Relaxed structures from a DFT study of one HF molecule in hydrogenated amorphous silicon carbide (SiC:H) with 42% H (modelled as Si40C44H60)

They can include metastable forms, forms that only their symmetry keeps from distorting, and reference structures, such as a clean host or a free molecule. Many lattices were held, and may come from another functional. Learned potentials proposed many of the starting structures, and made any amorphous part.

A cell of the film with one added HF (44 C, 1 F, 61 H and 40 Si atoms), relaxed in r2SCAN+rVV10:
146
Lattice="11.3069 0.6532 0.2007 0.643 11.8084 0.0345 0.1989 0.0314 11.1319" pbc="T T T"
Si 8.942 5.254 0.343
C 3.949 2.859 0.405
H 11.134 6.166 0.532
H 3.048 10.402 0.458
C 10.32 12.18 0.543
H 3.657 1.82 0.597
H 1.622 6.127 0.69
Si 9.091 2.148 0.797
C 7.154 2.275 0.776
H 1.987 2.441 0.857
Si 5.699 5.439 0.94
H 5.398 6.903 0.939
Si 1.453 8.538 0.874
F 1.083 2.246 1.06
C 10.851 9.277 1.053
Si 6.556 0.578 1.233
C 10.331 6.089 1.276
H 1.553 4.598 1.587
C 7.446 5.127 1.616
H 5.534 10.258 1.654
H 5.207 0.706 1.807
Si 3.976 4.067 1.835
C 8.186 8.245 1.852
Si 10.076 7.823 2.034
Si 10.069 10.94 1.997
H 10.71 5.434 2.067
H 3.015 1.012 2.196
Si 7.5 3.349 2.294
C 2.279 4.647 2.397
C 9.29 2.813 2.527
C 8.22 11.418 2.534
H 10.094 3.545 2.608
C 2.146 8.551 2.602
Si 7.56 6.647 2.68
C 5.618 9.973 2.712
H 2.305 5.655 2.812
H 2.827 7.713 2.793
H 5.023 9.061 2.791
H 2.716 9.475 2.766
Si 7.494 9.731 3.005
C 3.438 1.083 3.201
H 1.923 3.966 3.176
H 9.393 2.079 3.328
H 0.459 6.22 3.267
Si 4.615 2.592 3.453
H 5.33 5.866 3.483
C 6.525 2.489 3.596
H 5.4 7.614 3.632
H 8.673 6.43 3.652
C 5.996 6.708 3.72
C 11.009 7.615 3.771
Si 0.726 8.555 3.798
C 10.899 10.686 3.755
Si 4.839 11.282 3.85
H 2.578 1.29 3.863
H 11.509 11.577 3.999
Si 7.088 0.741 4.062
H 8.056 4.888 4.556
H 3.792 10.559 4.638
H 3.315 5.631 4.896
C 8.035 9.645 4.907
H 0.938 4.266 4.982
C 6.14 11.923 4.992
H 9.281 1.316 5.168
C 4.496 3.191 5.211
H 1.304 8.691 5.165
Si 9.639 10.685 5.214
Si 6.393 3.346 5.253
C 8.454 0.622 5.356
C 7.461 4.844 5.484
Si 6.595 6.493 5.465
Si 10.398 7.174 5.6
H 1.459 2.755 5.686
C 1.472 3.842 5.844
Si 3.258 4.435 5.79
Si 8.282 8.026 5.834
Si 6.711 10.506 6.041
Si 4.875 1.518 6.069
H 9.466 3.331 6.125
H 2.597 0.734 6.298
H 11.478 7.891 6.326
H 5.625 9.505 6.291
H 5.477 6.572 6.441
C 6.527 2.138 6.643
Si 8.805 4.517 6.748
C 3.376 0.982 7.032
H 10.919 9.502 7.007
C 10.204 10.327 6.993
H 0.766 11.72 7.011
Si 7.771 0.848 7.106
H 3.626 4.959 7.126
C 10.162 5.808 7.063
H 11.096 2.513 7.282
Si 0.41 4.168 7.378
H 2.639 7.983 7.461
H 2.976 1.776 7.673
C 8.344 8.139 7.707
C 7.418 11.147 7.691
H 4.165 11.896 7.672
H 5.453 4.275 7.834
Si 11.044 11.651 8.009
Si 6.411 3.169 8.076
H 7.369 7.908 8.149
Si 8.737 9.854 8.132
C 11.093 3.154 8.167
H 11.49 8.419 8.233
H 6.522 6.257 8.325
C 8.055 4.002 8.381
Si 9.65 7.005 8.548
H 3.166 10.593 8.46
H 0.54 2.065 8.639
C 2.749 7.896 8.554
C 9 0.997 8.681
H 3.809 7.665 8.744
H 2.452 4.274 8.761
C 1.493 4.807 8.836
H 4.597 2.161 9.034
Si 9.449 2.912 9.055
C 11.206 7.885 9.154
Si 2.357 9.63 9.233
Si 6.48 11.917 9.227
C 5.657 1.973 9.264
Si 7.295 5.469 9.309
Si 1.611 6.617 9.34
H 5.138 11.287 9.349
C 11.861 10.77 9.416
H 0.987 4.372 9.719
H 5.014 4.907 9.887
C 9.128 9.77 9.971
C 8.619 6.53 10.13
H 0.854 0.75 10.174
Si 10.857 9.361 10.229
Si 9.185 11.639 10.31
C 5.974 4.734 10.396
Si 0.913 11.262 10.635
H 3.602 3.249 10.65
H 6.712 8.538 10.698
Si 5.929 2.887 10.832
C 9.794 3.566 10.806
C 7.372 11.569 10.8
H 10.888 3.659 10.893
Si 8.166 8.327 10.964
H 7.185 10.515 11.003
C 2.125 6.944 11.135
H 3.23 6.932 11.145
C 2.338 10.071 11.098

A cell of the film with one added HF (44 C, 1 F, 61 H and 40 Si atoms), relaxed in r2SCAN+rVV10:
146
Lattice="11.3069 0.6532 0.2007 0.643 11.8084 0.0345 0.1989 0.0314 11.1319" pbc="T T T"
C 1.927 6.928 0.083
H 3.031 6.912 0.111
C 4.002 2.872 0.398
Si 8.948 5.296 0.357
H 3.04 10.431 0.547
H 3.608 1.875 0.605
H 11.152 6.182 0.625
C 10.327 12.207 0.557
Si 9.099 2.175 0.806
C 7.179 2.3 0.782
H 1.611 6.142 0.766
Si 5.683 5.461 0.925
H 5.403 6.931 0.921
Si 1.449 8.558 0.948
C 10.848 9.314 1.073
Si 6.57 0.606 1.239
C 10.314 6.126 1.33
H 1.536 4.381 1.456
C 7.435 5.157 1.611
H 5.516 10.266 1.67
H 5.22 0.735 1.809
Si 3.964 4.069 1.818
C 8.165 8.29 1.837
Si 10.052 7.876 2.049
Si 10.077 10.973 2.017
H 3.028 1.083 2.208
H 10.646 5.487 2.155
Si 7.512 3.383 2.296
C 2.197 4.491 2.318
C 9.309 2.848 2.533
C 8.228 11.445 2.545
H 10.099 3.593 2.625
H 2.075 5.486 2.748
Si 7.506 6.694 2.653
C 2.127 8.543 2.688
C 5.615 10.003 2.734
H 5.024 9.091 2.846
H 2.756 7.662 2.868
H 2.757 9.425 2.858
Si 7.491 9.762 3.007
H 1.874 3.758 3.067
C 3.454 1.129 3.214
H 9.4 2.127 3.348
H 0.426 6.314 3.279
H 5.293 5.868 3.429
Si 4.636 2.632 3.459
C 6.547 2.522 3.604
H 8.611 6.508 3.622
H 5.338 7.609 3.636
C 5.945 6.71 3.705
C 10.98 7.706 3.808
C 10.911 10.743 3.772
H 2.604 1.334 3.89
Si 0.698 8.599 3.869
Si 4.845 11.321 3.862
H 11.502 11.643 4.023
Si 7.104 0.768 4.069
H 8.025 4.933 4.551
H 10.03 5.4 4.585
H 3.791 10.623 4.656
H 3.295 5.603 4.841
C 8.056 9.636 4.907
H 0.965 4.248 5.001
C 6.164 11.946 4.997
H 9.311 1.31 5.171
C 4.527 3.216 5.228
Si 9.65 10.696 5.22
Si 6.425 3.37 5.265
Si 10.082 6.736 5.254
H 3.573 7.074 5.295
H 1.184 8.677 5.274
C 8.469 0.635 5.366
F 3.645 8.016 5.368
C 7.468 4.881 5.499
Si 6.513 6.488 5.469
H 1.495 2.76 5.742
Si 3.278 4.431 5.801
Si 8.215 7.988 5.818
C 1.501 3.851 5.872
Si 6.73 10.521 6.047
Si 4.908 1.536 6.081
H 9.548 3.43 6.114
H 2.625 0.776 6.296
H 5.642 9.534 6.309
H 5.387 6.457 6.432
C 6.56 2.162 6.647
Si 8.852 4.586 6.752
C 3.409 0.986 7.037
H 10.932 9.472 6.989
C 10.241 10.322 6.989
H 0.791 11.74 7.001
Si 7.797 0.869 7.113
H 3.643 5.053 7.095
C 10.249 5.909 7.117
H 11.142 2.553 7.302
Si 0.456 4.212 7.413
H 2.745 8.024 7.56
H 4.194 11.872 7.633
H 3.017 1.751 7.717
C 8.391 8.15 7.68
C 7.449 11.167 7.693
H 5.488 4.302 7.825
Si 11.084 11.662 8.009
Si 6.454 3.203 8.074
H 7.427 7.91 8.142
Si 8.764 9.868 8.119
C 11.133 3.19 8.19
H 6.555 6.292 8.321
H 11.568 8.452 8.252
C 8.099 4.045 8.378
Si 9.71 7.057 8.556
H 3.238 10.627 8.572
C 9.033 1.017 8.679
H 0.577 2.098 8.664
C 2.81 7.928 8.654
H 2.517 4.321 8.793
C 1.551 4.841 8.87
H 3.864 7.704 8.882
H 4.648 2.191 9.031
Si 9.483 2.944 9.061
C 11.261 7.934 9.177
Si 6.511 11.944 9.228
C 5.709 2 9.256
Si 7.329 5.508 9.311
Si 2.402 9.662 9.312
H 5.165 11.327 9.347
Si 1.651 6.648 9.404
C 11.908 10.823 9.441
H 1.052 4.388 9.748
H 5.048 4.918 9.858
C 9.156 9.796 9.959
C 8.655 6.573 10.133
Si 10.888 9.407 10.246
H 0.904 0.806 10.33
Si 9.206 11.664 10.31
C 6.002 4.759 10.383
H 3.629 3.3 10.675
H 6.731 8.569 10.661
Si 0.933 11.293 10.689
Si 5.952 2.906 10.832
C 9.816 3.599 10.822
C 7.396 11.595 10.805
H 10.912 3.703 10.904
Si 8.181 8.364 10.951
H 7.208 10.541 11.009
C 2.338 10.092 11.179

A cell of the film with one added HF (44 C, 1 F, 61 H and 40 Si atoms), relaxed in r2SCAN+rVV10:
146
Lattice="11.3069 0.6532 0.2007 0.643 11.8084 0.0345 0.1989 0.0314 11.1319" pbc="T T T"
Si 8.931 5.243 0.332
C 3.986 2.832 0.387
H 3.056 10.346 0.44
H 11.126 6.153 0.53
C 10.319 12.16 0.537
H 3.593 1.836 0.598
H 1.638 6.073 0.679
Si 9.089 2.129 0.785
C 7.166 2.257 0.759
Si 5.676 5.428 0.928
H 5.389 6.894 0.934
Si 1.45 8.494 0.864
C 10.847 9.256 1.045
Si 6.553 0.566 1.219
C 10.319 6.075 1.269
H 1.532 4.337 1.41
C 7.432 5.113 1.602
H 5.539 10.244 1.635
H 5.21 0.7 1.805
Si 3.951 4.031 1.804
C 8.189 8.23 1.854
Si 10.07 7.807 2.03
Si 10.067 10.92 1.988
H 10.695 5.425 2.066
H 2.996 1.034 2.186
Si 7.498 3.337 2.275
C 2.183 4.465 2.278
C 9.295 2.802 2.514
C 8.219 11.403 2.521
H 10.084 3.551 2.605
C 2.144 8.497 2.592
H 2.067 5.469 2.684
Si 7.555 6.629 2.671
C 5.618 9.961 2.695
H 2.793 7.633 2.787
H 5.021 9.05 2.771
H 2.745 9.4 2.752
H 1.851 3.752 3.042
Si 7.492 9.717 2.992
C 3.428 1.076 3.189
H 9.394 2.077 3.323
H 0.454 6.202 3.263
Si 4.609 2.588 3.436
H 5.326 5.855 3.474
C 6.523 2.483 3.579
H 8.669 6.402 3.64
H 5.396 7.603 3.612
C 5.992 6.698 3.711
C 10.9 10.666 3.746
C 11.004 7.597 3.765
Si 0.726 8.533 3.789
Si 4.835 11.274 3.824
H 2.582 1.277 3.872
Si 7.088 0.736 4.043
H 11.509 11.557 3.99
H 8.045 4.89 4.549
H 3.796 10.546 4.62
H 3.273 5.581 4.776
H 0.917 4.217 4.949
C 8.03 9.635 4.899
C 6.134 11.92 4.971
H 9.28 1.306 5.155
C 4.492 3.182 5.197
Si 6.388 3.34 5.235
H 1.304 8.675 5.155
Si 9.641 10.675 5.206
C 8.453 0.611 5.342
C 7.452 4.839 5.477
Si 6.587 6.488 5.456
Si 10.394 7.159 5.59
H 1.463 2.726 5.676
Si 3.239 4.431 5.732
C 1.461 3.816 5.816
Si 8.282 8.012 5.825
Si 6.737 10.526 6.014
Si 4.871 1.515 6.055
H 9.456 3.324 6.106
H 2.59 0.74 6.276
H 11.466 7.884 6.319
H 5.62 9.523 6.264
H 5.467 6.582 6.431
C 6.527 2.131 6.622
Si 8.799 4.509 6.737
C 3.371 0.969 7.013
H 3.604 5.022 7.042
C 10.16 5.794 7.05
H 10.914 9.49 7.003
C 10.201 10.317 6.987
H 0.761 11.707 7.001
Si 7.77 0.844 7.094
H 11.077 2.494 7.262
Si 0.405 4.146 7.354
H 2.542 7.942 7.435
H 4.153 11.874 7.64
H 2.978 1.755 7.669
C 8.353 8.123 7.694
C 7.415 11.14 7.676
H 5.45 4.271 7.805
H 5.472 9.16 7.754
Si 11.04 11.641 8.002
C 11.085 3.133 8.148
Si 6.411 3.167 8.054
H 7.388 7.885 8.146
Si 8.731 9.838 8.125
H 11.481 8.395 8.231
H 6.528 6.242 8.298
C 8.055 3.993 8.37
H 3.165 10.555 8.447
Si 9.645 6.991 8.539
C 2.696 7.856 8.524
H 0.537 2.039 8.612
C 8.995 0.985 8.672
H 2.462 4.274 8.718
H 3.753 7.619 8.68
F 5.507 8.882 8.662
C 1.491 4.781 8.808
H 4.61 2.158 9.029
Si 9.444 2.899 9.042
C 5.675 1.974 9.238
C 11.19 7.867 9.152
Si 2.352 9.592 9.217
Si 6.47 11.924 9.215
Si 7.287 5.462 9.296
Si 1.586 6.584 9.33
H 5.11 11.348 9.332
C 11.86 10.764 9.409
H 1.005 4.321 9.689
H 5.011 4.884 9.87
C 9.12 9.758 9.965
C 8.613 6.518 10.121
Si 10.848 9.348 10.223
H 0.884 0.744 10.271
Si 9.175 11.624 10.302
C 5.972 4.725 10.383
Si 0.92 11.231 10.644
H 3.611 3.256 10.664
Si 5.933 2.871 10.817
C 9.799 3.551 10.797
H 6.709 8.524 10.752
C 7.359 11.558 10.784
H 10.895 3.659 10.868
Si 8.16 8.314 10.967
H 7.164 10.502 10.976
C 2.117 6.9 11.124
H 3.223 6.905 11.113
C 2.338 10.023 11.088

A cell of the film with one added HF (44 C, 1 F, 61 H and 40 Si atoms), relaxed in r2SCAN+rVV10:
146
Lattice="11.3069 0.6532 0.2007 0.643 11.8084 0.0345 0.1989 0.0314 11.1319" pbc="T T T"
C 4.006 2.849 0.423
Si 8.949 5.261 0.367
H 3.055 10.395 0.519
H 3.609 1.854 0.632
H 11.136 6.181 0.555
C 10.331 12.183 0.574
H 1.627 6.107 0.727
Si 9.103 2.149 0.822
C 7.182 2.274 0.795
Si 1.465 8.523 0.919
Si 5.691 5.442 0.96
H 5.412 6.91 0.959
C 10.862 9.279 1.081
Si 6.567 0.582 1.255
C 10.335 6.098 1.301
H 1.554 4.332 1.4
C 7.449 5.127 1.632
H 5.534 10.245 1.685
H 5.22 0.715 1.829
Si 3.965 4.047 1.841
C 8.194 8.251 1.873
Si 10.076 10.944 2.024
H 10.721 5.451 2.094
Si 10.082 7.832 2.06
H 3.025 1.047 2.216
Si 7.513 3.353 2.31
C 2.184 4.463 2.283
C 9.311 2.823 2.55
H 10.099 3.573 2.639
C 2.154 8.514 2.646
C 8.228 11.42 2.557
H 2.047 5.463 2.694
Si 7.575 6.648 2.689
C 5.625 9.973 2.747
H 5.027 9.065 2.846
H 2.769 9.406 2.819
H 2.784 7.641 2.857
H 1.845 3.74 3.034
Si 7.501 9.737 3.031
C 3.45 1.094 3.222
H 0.469 6.241 3.293
H 9.412 2.098 3.359
Si 4.626 2.6 3.472
H 5.353 5.867 3.507
C 6.54 2.497 3.613
H 5.424 7.614 3.65
H 8.688 6.428 3.662
C 6.02 6.71 3.737
C 11.011 7.627 3.798
Si 0.731 8.568 3.833
C 10.909 10.7 3.771
H 2.599 1.298 3.897
Si 4.844 11.291 3.874
H 11.524 11.587 4.015
Si 7.099 0.747 4.083
H 8.079 4.88 4.578
H 3.277 5.523 4.699
H 3.792 10.587 4.664
C 8.055 9.655 4.931
H 0.92 4.207 4.982
C 6.155 11.928 5.013
H 9.296 1.327 5.187
C 4.511 3.184 5.237
H 1.264 8.732 5.207
Si 9.659 10.698 5.236
Si 6.406 3.347 5.271
C 8.469 0.632 5.377
F 3.666 7.997 5.432
C 7.484 4.841 5.506
Si 6.656 6.499 5.462
Si 10.424 7.179 5.628
H 1.48 2.73 5.726
Si 3.249 4.437 5.721
C 1.475 3.821 5.849
H 4.286 7.401 5.825
Si 8.316 8.045 5.863
Si 4.892 1.518 6.094
Si 6.73 10.514 6.065
H 9.49 3.337 6.152
H 2.616 0.74 6.319
H 11.512 7.887 6.35
H 5.653 9.513 6.328
H 5.524 6.582 6.449
C 6.546 2.144 6.66
Si 8.828 4.521 6.776
H 3.619 5.118 6.99
H 10.945 9.514 7.028
C 10.229 10.338 7.018
H 0.787 11.733 7.037
Si 7.79 0.857 7.128
C 3.397 0.97 7.056
C 10.183 5.814 7.088
H 11.117 2.519 7.315
Si 0.435 4.173 7.394
H 2.653 8.014 7.516
H 3.002 1.747 7.719
C 8.366 8.149 7.733
C 7.442 11.156 7.712
H 4.187 11.868 7.671
H 5.457 4.278 7.843
Si 11.067 11.663 8.037
Si 6.423 3.176 8.092
C 11.112 3.163 8.198
H 7.391 7.921 8.176
Si 8.761 9.865 8.155
H 6.541 6.265 8.341
H 11.518 8.423 8.259
C 8.069 4.009 8.404
H 3.208 10.606 8.534
Si 9.672 7.014 8.574
C 2.767 7.911 8.606
C 9.02 1.006 8.706
H 0.558 2.073 8.672
H 2.518 4.322 8.717
C 1.543 4.819 8.83
H 3.828 7.681 8.794
H 4.621 2.16 9.069
Si 9.464 2.918 9.079
C 11.228 7.895 9.182
Si 6.501 11.924 9.246
C 5.686 1.976 9.276
Si 7.309 5.476 9.332
Si 2.383 9.64 9.287
Si 1.631 6.622 9.372
H 5.16 11.293 9.366
C 11.889 10.794 9.451
H 1.082 4.348 9.718
H 5.032 4.896 9.901
C 9.15 9.778 9.994
C 8.636 6.537 10.151
H 0.896 0.775 10.321
Si 10.878 9.373 10.258
Si 9.2 11.646 10.336
C 5.992 4.737 10.415
H 3.631 3.277 10.701
H 6.73 8.546 10.711
Si 0.931 11.261 10.693
C 9.816 3.571 10.834
C 7.387 11.573 10.822
Si 5.949 2.881 10.851
H 10.912 3.679 10.906
Si 8.183 8.336 10.985
H 7.199 10.519 11.024
C 2.132 6.927 11.175
H 3.237 6.915 11.19
C 2.348 10.063 11.155
